Relaxed point defects in Cu2ZnSnTe3Se (Cm)

Each is one defect in a periodic cell, named by the atoms that it adds and removes. Nearby atoms may have rearranged, and its site needn't be the most stable one. Unless it was free, the lattice is the bulk crystal's, which may come from another functional.

Sb in place of one Te atom (Cu12SbSe6Sn6Te17Zn6, charge +1), loosely relaxed in r2SCAN+rVV10:
48
Lattice="4.2138 8.4856 -5.9761 4.2301 8.4856 5.98 8.4438 -8.4856 0.0038" pbc="T T T"
Se 8.49 4.256 -4.676
Se 4.215 8.483 -4.646
Zn 6.156 8.454 -3.155
Sn 6.399 4.232 -3.109
Zn 10.394 4.163 -3.1
Sn 10.555 0.074 -2.998
Te 10.544 6.251 -1.456
Te 6.29 10.479 -1.457
Te 10.561 -2.246 -1.437
Te 6.347 -2.026 -1.42
Te 6.378 1.989 -1.446
Te 2.136 2.201 -1.423
Te 14.784 6.442 -1.445
Te 6.345 6.452 -1.444
Te 10.538 10.699 -1.428
Sb 10.575 2.28 -1.347
Cu 8.463 -6.481 0.008
Cu 4.232 -2.211 -0.013
Cu 8.468 -2.014 0.007
Cu 8.439 2.022 0.044
Cu 4.262 2.235 -0.007
Cu 12.663 2.262 0.033
Cu 4.228 6.272 -0.026
Cu 12.655 6.252 -0.049
Cu 8.454 6.484 -0.004
Cu 8.394 10.504 -0.022
Cu 12.654 10.707 0.01
Cu 8.441 14.967 -0.007
Te 12.57 0.02 1.244
Te 12.568 8.465 1.246
Te 8.326 -4.24 1.252
Te 4.115 0.02 1.253
Se 8.502 0.008 1.326
Se 4.302 4.258 1.3
Te 8.375 4.266 1.262
Se 12.755 4.278 1.34
Se 8.489 8.495 1.322
Te 8.339 12.735 1.252
Zn 10.441 8.445 2.823
Sn 6.383 -0.009 2.899
Zn 10.442 -0.008 2.859
Sn 2.173 4.227 2.857
Zn 6.204 4.216 2.857
Sn 10.655 4.223 2.913
Zn 14.677 4.227 2.876
Sn 6.385 8.454 2.895
Te 10.565 1.998 4.566
Te 6.35 6.231 4.557

One Se vacancy (Cu12Se5Sn6Te18Zn6), relaxed in r2SCAN+rVV10:
47
Lattice="4.2138 8.4856 -5.9761 4.2301 8.4856 5.98 12.6576 0 -5.9723" pbc="T T T"
Sn 15.326 8.481 -9.413
Te 14.708 6.419 -7.472
Te 14.721 10.552 -7.476
Te 10.514 6.473 -7.393
Cu 12.598 2.487 -6.326
Cu 12.636 6.525 -5.994
Cu 12.648 10.47 -6.005
Cu 8.459 6.23 -5.913
Cu 16.734 10.729 -5.946
Cu 16.799 14.766 -5.875
Te 12.543 4.325 -4.657
Te 8.426 8.489 -4.687
Te 16.795 8.488 -4.706
Te 12.581 12.694 -4.717
Se 8.54 4.221 -4.633
Se 12.743 8.499 -4.647
Se 16.948 12.72 -4.617
Sn 6.44 4.222 -3.098
Zn 14.689 8.486 -3.121
Zn 10.487 12.714 -3.101
Sn 14.84 12.736 -3.079
Zn 10.438 4.165 -3.012
Sn 10.703 8.47 -3.027
Zn 18.848 12.816 -3.016
Zn 6.769 8.493 -2.738
Te 6.306 2.011 -1.421
Te 2.153 2.233 -1.405
Te 10.508 6.24 -1.381
Te 6.253 6.404 -1.361
Te 14.645 6.471 -1.415
Te 14.649 10.498 -1.419
Te 6.239 10.577 -1.357
Te 10.5 10.707 -1.389
Te 10.607 14.756 -1.414
Cu 8.392 14.493 -0.366
Cu 4.083 6.262 0.002
Cu 8.398 6.458 0.03
Cu 8.386 10.481 0.024
Cu 4.248 2.257 0.057
Cu 12.585 10.668 0.081
Se 4.328 4.272 1.335
Se 8.515 8.473 1.344
Te 8.328 12.688 1.343
Te 12.668 8.48 1.383
Zn 10.508 8.48 2.848
Sn 2.213 4.26 2.863
Sn 6.409 8.5 2.887
